Relaxed structures: P63/mmc Ti2AlC(0001) on F-43m ScPtSb(110)

15 cells of Ti2AlC(0001) on 4 of ScPtSb(110), with [11-20] along [1-10]; the film is strained by −2.1% and −4.1% in the plane and +1.7% along its normal. The learned potential PET-MAD placed the film on the substrate, for up to three pairs of terminations. DFT then relaxed up to 6 Å on each side of the interface, with the rest of the substrate held and the rest of the film rigid, and the same atoms of each slab alone.

The interface (30 Al, 30 C, 40 Pt, 40 Sb, 40 Sc and 60 Ti atoms), relaxed in r2SCAN+rVV10:
240
Lattice="-8.9639 0 0 -4.482 -12.6769 0 0 0 48" pbc="T T F"
Sb -11.202 -6.441 6.83
Sb -6.72 -6.441 6.83
Sb -6.72 -0.102 6.83
Sb -2.238 -0.102 6.83
Sc -11.202 -9.593 7.109
Sc -6.72 -9.593 7.109
Sc -6.72 -3.255 7.109
Sc -2.238 -3.255 7.109
Pt -8.962 -11.18 7.192
Pt -4.481 -11.18 7.192
Pt -8.963 -4.841 7.192
Pt -4.481 -4.841 7.192
Sc -8.963 -6.359 9.242
Sc -4.481 -6.359 9.242
Sc -8.963 -0.02 9.242
Sc -4.481 -0.02 9.242
Sb -8.964 -9.494 9.261
Sb -4.482 -9.494 9.261
Pt -11.208 -7.938 9.258
Pt -6.726 -7.938 9.258
Sb -8.964 -3.156 9.261
Sb -4.482 -3.156 9.261
Pt -6.726 -1.599 9.258
Pt -2.244 -1.599 9.258
Pt -8.964 -11.092 11.494
Pt -4.482 -11.092 11.494
Sc -11.205 -9.508 11.494
Sc -6.723 -9.508 11.494
Sb -6.723 -6.338 11.494
Sb -2.241 -6.338 11.494
Pt -8.964 -4.754 11.494
Pt -4.482 -4.754 11.494
Sc -6.723 -3.169 11.494
Sc -2.241 -3.169 11.494
Sb -6.723 0 11.494
Sb -2.241 0 11.494
Sb -8.964 -9.508 13.735
Sb -4.482 -9.508 13.735
Pt -11.205 -7.923 13.735
Pt -6.723 -7.923 13.735
Sc -8.964 -6.338 13.735
Sc -4.482 -6.338 13.735
Sb -8.964 -3.169 13.735
Sb -4.482 -3.169 13.735
Pt -6.723 -1.585 13.735
Pt -2.241 -1.585 13.735
Sc -4.482 0 13.735
Sc 0 0 13.735
Pt -8.964 -11.092 15.976
Pt -4.482 -11.092 15.976
Sc -11.205 -9.508 15.976
Sc -6.723 -9.508 15.976
Sb -6.723 -6.338 15.976
Sb -2.241 -6.338 15.976
Pt -8.964 -4.754 15.976
Pt -4.482 -4.754 15.976
Sc -6.723 -3.169 15.976
Sc -2.241 -3.169 15.976
Sb -6.723 0 15.976
Sb -2.241 0 15.976
Sb -8.964 -9.508 18.217
Sb -4.482 -9.508 18.217
Pt -11.205 -7.923 18.217
Pt -6.723 -7.923 18.217
Sc -8.964 -6.338 18.217
Sc -4.482 -6.338 18.217
Sb -8.964 -3.169 18.217
Sb -4.482 -3.169 18.217
Pt -6.723 -1.585 18.217
Pt -2.241 -1.585 18.217
Sc -4.482 0 18.217
Sc 0 0 18.217
Pt -8.964 -11.092 20.457
Pt -4.482 -11.092 20.457
Sc -11.205 -9.508 20.457
Sc -6.723 -9.508 20.457
Sb -6.723 -6.338 20.457
Sb -2.241 -6.338 20.457
Pt -8.964 -4.754 20.457
Pt -4.482 -4.754 20.457
Sc -6.723 -3.169 20.457
Sc -2.241 -3.169 20.457
Sb -6.723 0 20.457
Sb -2.241 0 20.457
Sb -8.965 -9.492 22.682
Sb -4.484 -9.495 22.684
Pt -11.207 -7.933 22.695
Pt -6.724 -7.914 22.7
Sc -8.961 -6.333 22.694
Sc -4.488 -6.334 22.691
Sb -8.969 -3.158 22.694
Sb -4.478 -3.155 22.691
Pt -6.724 -1.605 22.697
Pt -2.241 -1.586 22.7
Sc -4.479 -0.003 22.686
Sc -0.004 -0.006 22.685
Sb -6.727 -12.66 24.944
Pt -8.973 -11.083 24.867
Pt -4.475 -11.096 24.865
Sc -6.721 -9.476 24.942
Sb -11.21 -6.38 24.912
Pt -8.985 -4.739 24.884
Pt -4.467 -4.736 24.874
Sb -6.72 -0.046 24.918
Sc -11.213 -9.556 24.959
Sb -6.729 -6.33 24.959
Sc -6.725 -3.169 24.996
Sc -2.24 -3.097 24.989
Sc -4.398 -6.424 27.035
Sc -9.082 -6.42 27.066
Sc -8.837 -0.086 27.077
Sc -4.604 -0.054 27.085
Sb -8.795 -9.557 27.177
Sb -4.679 -9.595 27.192
Pt -11.239 -8.123 27.246
Sb -9.126 -3.352 27.28
Sb -4.313 -3.361 27.266
Pt -6.722 -7.733 27.364
Pt -6.705 -1.698 27.355
Pt -2.257 -1.284 27.398
Ti -6.668 -9.966 29.603
Ti -6.669 -4.997 29.573
Ti -11.159 -12.563 29.66
Ti -9.687 -10.046 29.687
Ti -3.651 -10.036 29.68
Ti -8.155 -7.474 29.684
Ti -5.179 -7.482 29.676
Ti -11.142 -7.434 29.723
Ti -9.645 -4.931 29.715
Ti -3.686 -4.938 29.694
Ti -2.181 -2.41 29.676
Ti -8.149 -2.339 29.678
Ti -5.193 -2.332 29.669
Ti -8.13 -12.539 29.761
Ti -5.213 -12.535 29.763
C -11.154 -10.863 30.846
C -8.155 -10.831 30.832
C -5.182 -10.829 30.83
C -9.658 -8.318 30.842
C -3.67 -8.314 30.841
C -8.146 -5.773 30.832
C -5.184 -5.774 30.821
C -6.667 -3.252 30.763
C -3.694 -3.238 30.839
C -6.667 -8.322 30.852
C -2.184 -5.761 30.869
C -9.64 -3.235 30.858
C -8.172 -0.689 30.88
C -5.169 -0.687 30.876
C -2.187 -0.724 30.923
Ti -12.643 -11.677 32.041
Ti -9.659 -11.678 32.041
Ti -6.671 -11.663 32.041
Ti -11.151 -9.15 32.031
Ti -8.16 -9.154 32.022
Ti -5.171 -9.154 32.018
Ti -9.644 -6.616 32.035
Ti -6.664 -6.615 32.007
Ti -3.689 -6.614 32.027
Ti -8.136 -4.079 32.001
Ti -5.194 -4.077 31.992
Ti -2.189 -4.069 32.028
Ti -6.669 -1.554 32.018
Ti -3.692 -1.561 32.052
Ti -0.683 -1.557 32.057
Al -11.15 -12.509 34.317
Al -8.162 -12.509 34.317
Al -5.174 -12.509 34.317
Al -9.656 -9.974 34.317
Al -6.668 -9.974 34.317
Al -3.68 -9.974 34.317
Al -11.15 -7.438 34.317
Al -8.162 -7.438 34.317
Al -5.174 -7.438 34.317
Al -9.656 -4.903 34.317
Al -6.668 -4.903 34.317
Al -3.68 -4.903 34.317
Al -8.162 -2.368 34.317
Al -5.174 -2.368 34.317
Al -2.186 -2.368 34.317
Ti -12.639 -11.668 36.591
Ti -9.651 -11.668 36.591
Ti -6.663 -11.668 36.591
Ti -11.145 -9.133 36.591
Ti -8.157 -9.133 36.591
Ti -5.169 -9.133 36.591
Ti -9.651 -6.597 36.591
Ti -6.663 -6.597 36.591
Ti -3.675 -6.597 36.591
Ti -8.157 -4.062 36.591
Ti -5.169 -4.062 36.591
Ti -2.181 -4.062 36.591
Ti -6.663 -1.527 36.591
Ti -3.675 -1.527 36.591
Ti -0.687 -1.527 36.591
C -11.144 -10.826 37.766
C -8.156 -10.826 37.766
C -5.168 -10.826 37.766
C -9.65 -8.29 37.766
C -6.662 -8.29 37.766
C -3.674 -8.29 37.766
C -8.156 -5.755 37.766
C -5.168 -5.755 37.766
C -2.18 -5.755 37.766
C -9.65 -3.22 37.766
C -6.662 -3.22 37.766
C -3.674 -3.22 37.766
C -8.156 -0.684 37.766
C -5.168 -0.684 37.766
C -2.18 -0.684 37.766
Ti -11.145 -12.521 38.948
Ti -8.156 -12.521 38.948
Ti -5.169 -12.521 38.948
Ti -9.65 -9.986 38.948
Ti -6.662 -9.986 38.948
Ti -3.675 -9.986 38.948
Ti -11.144 -7.451 38.948
Ti -8.156 -7.451 38.948
Ti -5.169 -7.451 38.948
Ti -9.65 -4.915 38.948
Ti -6.662 -4.915 38.948
Ti -3.675 -4.915 38.948
Ti -8.156 -2.38 38.948
Ti -5.169 -2.38 38.948
Ti -2.181 -2.38 38.948
Al -12.634 -11.688 41.21
Al -9.646 -11.688 41.21
Al -6.658 -11.688 41.21
Al -11.14 -9.152 41.21
Al -8.152 -9.152 41.21
Al -5.165 -9.152 41.21
Al -9.646 -6.617 41.21
Al -6.659 -6.617 41.21
Al -3.671 -6.617 41.21
Al -8.152 -4.082 41.21
Al -5.165 -4.082 41.21
Al -2.176 -4.082 41.21
Al -6.659 -1.546 41.21
Al -3.671 -1.546 41.21
Al -0.682 -1.546 41.21

The strained slab of P63/mmc Ti2AlC(0001) alone (30 Al, 30 C and 60 Ti atoms), relaxed in r2SCAN+rVV10:
120
Lattice="-8.9639 0 0 -4.482 -12.6769 0 0 0 25.6" pbc="T T F"
Ti -11.157 -12.543 7.026
Ti -8.169 -12.543 7.026
Ti -5.181 -12.543 7.026
Ti -9.663 -10.008 7.026
Ti -6.675 -10.007 7.026
Ti -3.687 -10.008 7.026
Ti -11.157 -7.472 7.026
Ti -8.169 -7.472 7.026
Ti -5.181 -7.472 7.026
Ti -9.663 -4.936 7.026
Ti -6.675 -4.937 7.026
Ti -3.687 -4.937 7.026
Ti -8.169 -2.402 7.026
Ti -5.181 -2.401 7.026
Ti -2.193 -2.401 7.026
C -11.154 -10.847 8.189
C -8.166 -10.847 8.189
C -5.178 -10.847 8.189
C -9.66 -8.312 8.189
C -6.672 -8.312 8.189
C -3.684 -8.312 8.189
C -8.166 -5.777 8.189
C -5.178 -5.777 8.189
C -2.19 -5.777 8.189
C -9.66 -3.241 8.189
C -6.672 -3.241 8.189
C -3.684 -3.241 8.189
C -8.166 -0.706 8.189
C -5.178 -0.706 8.189
C -2.19 -0.706 8.189
Ti -12.646 -11.688 9.377
Ti -9.658 -11.688 9.377
Ti -6.67 -11.688 9.377
Ti -11.152 -9.153 9.377
Ti -8.165 -9.153 9.377
Ti -5.176 -9.153 9.377
Ti -9.658 -6.618 9.377
Ti -6.67 -6.618 9.377
Ti -3.682 -6.618 9.377
Ti -8.165 -4.082 9.377
Ti -5.176 -4.082 9.377
Ti -2.188 -4.082 9.377
Ti -6.67 -1.547 9.377
Ti -3.683 -1.547 9.377
Ti -0.695 -1.547 9.377
Al -11.155 -12.517 11.671
Al -8.167 -12.517 11.671
Al -5.179 -12.517 11.671
Al -9.661 -9.982 11.671
Al -6.673 -9.982 11.671
Al -3.685 -9.982 11.671
Al -11.155 -7.446 11.671
Al -8.167 -7.446 11.671
Al -5.179 -7.446 11.671
Al -9.661 -4.911 11.671
Al -6.673 -4.911 11.671
Al -3.685 -4.911 11.671
Al -8.167 -2.376 11.671
Al -5.179 -2.376 11.671
Al -2.191 -2.376 11.671
Ti -12.644 -11.676 13.945
Ti -9.656 -11.676 13.945
Ti -6.668 -11.676 13.945
Ti -11.15 -9.141 13.945
Ti -8.162 -9.141 13.945
Ti -5.174 -9.141 13.945
Ti -9.656 -6.606 13.945
Ti -6.668 -6.606 13.945
Ti -3.68 -6.606 13.945
Ti -8.162 -4.07 13.945
Ti -5.174 -4.07 13.945
Ti -2.186 -4.07 13.945
Ti -6.668 -1.535 13.945
Ti -3.68 -1.535 13.945
Ti -0.692 -1.535 13.945
C -11.15 -10.834 15.12
C -8.162 -10.834 15.12
C -5.174 -10.834 15.12
C -9.656 -8.298 15.12
C -6.668 -8.298 15.12
C -3.68 -8.298 15.12
C -8.162 -5.763 15.12
C -5.174 -5.763 15.12
C -2.186 -5.763 15.12
C -9.656 -3.228 15.12
C -6.668 -3.228 15.12
C -3.68 -3.228 15.12
C -8.162 -0.692 15.12
C -5.174 -0.692 15.12
C -2.186 -0.692 15.12
Ti -11.15 -12.529 16.302
Ti -8.162 -12.529 16.302
Ti -5.174 -12.529 16.302
Ti -9.656 -9.994 16.302
Ti -6.668 -9.994 16.302
Ti -3.68 -9.994 16.302
Ti -11.15 -7.459 16.302
Ti -8.162 -7.459 16.302
Ti -5.174 -7.459 16.302
Ti -9.656 -4.923 16.302
Ti -6.668 -4.923 16.302
Ti -3.68 -4.923 16.302
Ti -8.162 -2.388 16.302
Ti -5.174 -2.388 16.302
Ti -2.186 -2.388 16.302
Al -12.64 -11.696 18.564
Al -9.652 -11.696 18.564
Al -6.664 -11.696 18.564
Al -11.146 -9.161 18.564
Al -8.158 -9.161 18.564
Al -5.17 -9.161 18.564
Al -9.652 -6.625 18.564
Al -6.664 -6.625 18.564
Al -3.676 -6.625 18.564
Al -8.158 -4.09 18.564
Al -5.17 -4.09 18.564
Al -2.182 -4.09 18.564
Al -6.664 -1.554 18.564
Al -3.676 -1.554 18.564
Al -0.688 -1.554 18.564

The interface (30 Al, 30 C, 40 Pt, 40 Sb, 40 Sc and 60 Ti atoms), relaxed in r2SCAN+rVV10:
240
Lattice="-8.9639 0 0 -4.482 -12.6769 0 0 0 48" pbc="T T F"
Sb -11.202 -6.441 6.865
Sb -6.72 -6.441 6.865
Sb -6.72 -0.102 6.865
Sb -2.238 -0.102 6.865
Sc -11.202 -9.593 7.144
Sc -6.72 -9.593 7.144
Sc -6.72 -3.255 7.144
Sc -2.238 -3.255 7.144
Pt -8.962 -11.18 7.227
Pt -4.481 -11.18 7.227
Pt -8.963 -4.841 7.227
Pt -4.481 -4.841 7.227
Sb -8.964 -9.494 9.296
Sb -4.482 -9.494 9.296
Pt -11.208 -7.938 9.294
Pt -6.726 -7.938 9.294
Sc -8.963 -6.359 9.277
Sc -4.481 -6.359 9.277
Sb -8.964 -3.156 9.296
Sb -4.482 -3.156 9.296
Pt -6.726 -1.599 9.294
Pt -2.244 -1.599 9.294
Sc -8.963 -0.02 9.277
Sc -4.481 -0.02 9.277
Pt -8.964 -11.092 11.529
Pt -4.482 -11.092 11.529
Sc -11.205 -9.508 11.529
Sc -6.723 -9.508 11.529
Sb -6.723 -6.338 11.529
Sb -2.241 -6.338 11.529
Pt -8.964 -4.754 11.529
Pt -4.482 -4.754 11.529
Sc -6.723 -3.169 11.529
Sc -2.241 -3.169 11.529
Sb -6.723 0 11.529
Sb -2.241 0 11.529
Sb -8.964 -9.508 13.77
Sb -4.482 -9.508 13.77
Pt -11.205 -7.923 13.77
Pt -6.723 -7.923 13.77
Sc -8.964 -6.338 13.77
Sc -4.482 -6.338 13.77
Sb -8.964 -3.169 13.77
Sb -4.482 -3.169 13.77
Pt -6.723 -1.585 13.77
Pt -2.241 -1.585 13.77
Sc -4.482 0 13.77
Sc 0 0 13.77
Pt -8.964 -11.092 16.011
Pt -4.482 -11.092 16.011
Sc -11.205 -9.508 16.011
Sc -6.723 -9.508 16.011
Sb -6.723 -6.338 16.011
Sb -2.241 -6.338 16.011
Pt -8.964 -4.754 16.011
Pt -4.482 -4.754 16.011
Sc -6.723 -3.169 16.011
Sc -2.241 -3.169 16.011
Sb -6.723 0 16.011
Sb -2.241 0 16.011
Sb -8.964 -9.508 18.252
Sb -4.482 -9.508 18.252
Pt -11.205 -7.923 18.252
Pt -6.723 -7.923 18.252
Sc -8.964 -6.338 18.252
Sc -4.482 -6.338 18.252
Sb -8.964 -3.169 18.252
Sb -4.482 -3.169 18.252
Pt -6.723 -1.585 18.252
Pt -2.241 -1.585 18.252
Sc -4.482 0 18.252
Sc 0 0 18.252
Pt -8.964 -11.092 20.493
Pt -4.482 -11.092 20.493
Sc -11.205 -9.508 20.493
Sc -6.723 -9.508 20.493
Sb -6.723 -6.338 20.493
Sb -2.241 -6.338 20.493
Pt -8.964 -4.754 20.493
Pt -4.482 -4.754 20.493
Sc -6.723 -3.169 20.493
Sc -2.241 -3.169 20.493
Sb -6.723 0 20.493
Sb -2.241 0 20.493
Sb -8.967 -9.51 22.731
Sb -4.478 -9.511 22.731
Pt -11.205 -7.949 22.726
Sc -8.953 -6.366 22.712
Sc -4.493 -6.366 22.712
Sb -8.952 -3.175 22.715
Sb -4.493 -3.175 22.715
Pt -2.24 -1.586 22.691
Sc -8.952 -0.009 22.723
Sc -4.493 -0.009 22.724
Pt -6.723 -7.939 22.753
Pt -6.722 -1.595 22.761
Sb -6.723 -12.631 24.886
Pt -8.98 -11.1 24.926
Pt -4.465 -11.101 24.926
Sb -11.204 -6.394 24.944
Pt -8.956 -4.793 24.897
Pt -4.489 -4.793 24.896
Sc -2.24 -3.192 24.865
Sc -11.205 -9.519 25.023
Sc -6.722 -9.464 25.021
Sb -6.722 -6.366 25.049
Sc -6.722 -3.218 25.028
Sb -6.722 -0.053 25.043
Pt -2.239 -1.516 26.986
Sb -9.08 -3.198 27.109
Sb -4.363 -3.198 27.108
Sb -8.829 -9.618 27.236
Sb -4.615 -9.618 27.235
Sc -9.119 -6.324 27.185
Sc -4.325 -6.325 27.183
Sc -8.959 -0.057 27.158
Sc -4.484 -0.056 27.161
Pt -11.205 -8.006 27.438
Pt -6.722 -7.692 27.539
Pt -6.722 -1.917 27.639
Al -11.201 -6.371 29.541
Al -2.239 -1.036 29.468
Al -9.64 -4.076 29.62
Al -3.801 -4.084 29.616
Al -6.719 -3.742 29.608
Al -11.204 -11.377 29.661
Al -8.3 -11.27 29.661
Al -5.14 -11.27 29.663
Al -9.842 -8.784 29.692
Al -3.6 -8.782 29.692
Al -8.153 -1.198 29.678
Al -5.292 -1.195 29.677
Al -6.719 -8.851 29.756
Al -8.082 -6.398 29.757
Al -5.361 -6.396 29.758
Ti -3.733 -2.066 31.841
Ti -0.747 -2.067 31.841
Ti -12.692 -12.187 31.909
Ti -9.714 -12.186 31.908
Ti -6.722 -12.174 31.871
Ti -11.204 -9.677 31.907
Ti -5.202 -9.651 31.903
Ti -8.241 -9.65 31.901
Ti -9.71 -7.122 31.913
Ti -3.734 -7.122 31.914
Ti -8.193 -4.596 31.897
Ti -5.252 -4.594 31.896
Ti -2.241 -4.612 31.859
Ti -6.722 -2.047 31.928
Ti -6.721 -7.131 32.01
C -2.239 -2.902 33.023
C -3.726 -0.363 33.043
C -0.753 -0.363 33.043
C -9.712 -10.507 33.1
C -6.721 -10.497 33.062
C -3.729 -10.507 33.1
C -11.203 -7.97 33.095
C -8.228 -7.97 33.121
C -5.214 -7.97 33.122
C -9.709 -5.425 33.073
C -6.721 -5.425 33.119
C -3.734 -5.425 33.072
C -8.224 -2.894 33.067
C -5.219 -2.894 33.067
C -6.721 -0.357 33.101
Ti -8.206 -11.351 34.246
Ti -5.234 -11.352 34.247
Ti -2.238 -6.263 34.246
Ti -9.716 -3.731 34.231
Ti -3.725 -3.73 34.232
Ti -8.229 -1.205 34.24
Ti -5.211 -1.204 34.241
Ti -2.238 -1.209 34.21
Ti -11.202 -11.344 34.267
Ti -9.714 -8.814 34.27
Ti -6.72 -8.823 34.27
Ti -3.727 -8.814 34.272
Ti -8.227 -6.262 34.272
Ti -5.213 -6.262 34.271
Ti -6.72 -3.723 34.256
Al -12.698 -12.171 36.548
Al -9.71 -12.171 36.548
Al -6.722 -12.171 36.548
Al -11.204 -9.635 36.548
Al -8.216 -9.635 36.548
Al -5.229 -9.635 36.548
Al -9.71 -7.1 36.548
Al -6.722 -7.1 36.548
Al -3.734 -7.1 36.548
Al -8.216 -4.565 36.548
Al -5.229 -4.565 36.548
Al -2.24 -4.565 36.548
Al -6.723 -2.029 36.548
Al -3.734 -2.029 36.548
Al -0.747 -2.029 36.548
Ti -11.205 -11.333 38.825
Ti -8.217 -11.333 38.825
Ti -5.229 -11.333 38.825
Ti -9.711 -8.798 38.825
Ti -6.723 -8.798 38.825
Ti -3.735 -8.798 38.825
Ti -8.217 -6.263 38.825
Ti -5.229 -6.263 38.825
Ti -2.241 -6.263 38.825
Ti -9.711 -3.727 38.825
Ti -6.723 -3.727 38.825
Ti -3.735 -3.727 38.825
Ti -8.217 -1.192 38.825
Ti -5.229 -1.192 38.825
Ti -2.241 -1.192 38.825
C -9.711 -10.495 39.995
C -6.723 -10.495 39.995
C -3.735 -10.495 39.995
C -11.205 -7.96 39.995
C -8.217 -7.96 39.995
C -5.229 -7.96 39.995
C -9.711 -5.425 39.995
C -6.723 -5.425 39.995
C -3.735 -5.425 39.995
C -8.218 -2.889 39.995
C -5.229 -2.889 39.995
C -2.241 -2.889 39.995
C -6.723 -0.354 39.995
C -3.736 -0.354 39.995
C -0.748 -0.354 39.995
Ti -12.701 -12.19 41.184
Ti -9.713 -12.19 41.184
Ti -6.725 -12.19 41.184
Ti -11.207 -9.654 41.184
Ti -8.219 -9.654 41.184
Ti -5.231 -9.654 41.184
Ti -9.713 -7.119 41.184
Ti -6.725 -7.119 41.184
Ti -3.737 -7.119 41.184
Ti -8.219 -4.583 41.184
Ti -5.231 -4.583 41.184
Ti -2.243 -4.583 41.184
Ti -6.725 -2.048 41.184
Ti -3.737 -2.048 41.184
Ti -0.749 -2.048 41.184

The strained slab of P63/mmc Ti2AlC(0001) alone (30 Al, 30 C and 60 Ti atoms), relaxed in r2SCAN+rVV10:
120
Lattice="-8.9639 0 0 -4.482 -12.6769 0 0 0 25.6" pbc="T T F"
Al -11.203 -11.403 7.03
Al -8.215 -11.403 7.03
Al -5.227 -11.403 7.03
Al -9.709 -8.867 7.03
Al -6.721 -8.867 7.03
Al -3.733 -8.867 7.03
Al -8.215 -6.332 7.03
Al -5.227 -6.332 7.03
Al -2.239 -6.332 7.03
Al -9.709 -3.797 7.03
Al -6.721 -3.796 7.03
Al -3.733 -3.797 7.03
Al -8.215 -1.261 7.03
Al -5.227 -1.261 7.03
Al -2.239 -1.261 7.03
Ti -12.696 -12.233 9.287
Ti -9.708 -12.233 9.287
Ti -6.721 -12.233 9.287
Ti -11.202 -9.698 9.287
Ti -8.214 -9.698 9.287
Ti -5.226 -9.698 9.287
Ti -9.708 -7.163 9.287
Ti -6.721 -7.163 9.287
Ti -3.732 -7.163 9.287
Ti -8.214 -4.627 9.287
Ti -5.226 -4.627 9.287
Ti -2.238 -4.627 9.287
Ti -6.721 -2.092 9.287
Ti -3.732 -2.092 9.287
Ti -0.745 -2.092 9.287
C -9.708 -10.54 10.47
C -6.72 -10.54 10.47
C -3.732 -10.54 10.47
C -11.202 -8.005 10.47
C -8.214 -8.004 10.47
C -5.226 -8.004 10.47
C -9.708 -5.469 10.47
C -6.72 -5.469 10.47
C -3.732 -5.469 10.47
C -8.214 -2.934 10.47
C -5.226 -2.934 10.47
C -2.238 -2.934 10.47
C -6.72 -0.398 10.471
C -3.732 -0.398 10.471
C -0.744 -0.398 10.471
Ti -11.202 -11.381 11.635
Ti -8.214 -11.381 11.635
Ti -5.226 -11.381 11.635
Ti -9.708 -8.846 11.635
Ti -6.72 -8.846 11.635
Ti -3.732 -8.846 11.635
Ti -8.214 -6.31 11.635
Ti -5.226 -6.31 11.635
Ti -2.238 -6.311 11.635
Ti -9.708 -3.775 11.635
Ti -6.72 -3.775 11.635
Ti -3.732 -3.775 11.635
Ti -8.214 -1.24 11.635
Ti -5.226 -1.24 11.635
Ti -2.238 -1.24 11.635
Al -12.697 -12.214 13.93
Al -9.709 -12.214 13.93
Al -6.721 -12.214 13.93
Al -11.203 -9.679 13.93
Al -8.215 -9.679 13.93
Al -5.228 -9.679 13.93
Al -9.709 -7.144 13.93
Al -6.721 -7.144 13.93
Al -3.733 -7.144 13.93
Al -8.215 -4.608 13.93
Al -5.228 -4.608 13.93
Al -2.24 -4.608 13.93
Al -6.721 -2.073 13.93
Al -3.733 -2.073 13.93
Al -0.745 -2.073 13.93
Ti -11.204 -11.377 16.207
Ti -8.216 -11.377 16.207
Ti -5.228 -11.377 16.207
Ti -9.71 -8.842 16.207
Ti -6.722 -8.842 16.207
Ti -3.734 -8.842 16.207
Ti -8.216 -6.306 16.207
Ti -5.228 -6.306 16.207
Ti -2.24 -6.306 16.207
Ti -9.71 -3.771 16.207
Ti -6.722 -3.771 16.207
Ti -3.734 -3.771 16.207
Ti -8.216 -1.236 16.207
Ti -5.228 -1.236 16.207
Ti -2.24 -1.236 16.207
C -9.71 -10.539 17.377
C -6.722 -10.539 17.377
C -3.734 -10.539 17.377
C -11.204 -8.004 17.377
C -8.216 -8.004 17.377
C -5.229 -8.004 17.377
C -9.71 -5.468 17.377
C -6.723 -5.468 17.377
C -3.734 -5.468 17.377
C -8.216 -2.933 17.377
C -5.229 -2.933 17.377
C -2.24 -2.933 17.377
C -6.723 -0.398 17.377
C -3.735 -0.398 17.377
C -0.747 -0.398 17.377
Ti -12.7 -12.233 18.566
Ti -9.712 -12.233 18.566
Ti -6.724 -12.233 18.566
Ti -11.206 -9.698 18.566
Ti -8.218 -9.698 18.566
Ti -5.23 -9.698 18.566
Ti -9.712 -7.163 18.566
Ti -6.724 -7.163 18.566
Ti -3.736 -7.163 18.566
Ti -8.218 -4.627 18.566
Ti -5.23 -4.627 18.566
Ti -2.242 -4.627 18.566
Ti -6.724 -2.092 18.566
Ti -3.736 -2.092 18.566
Ti -0.748 -2.092 18.566
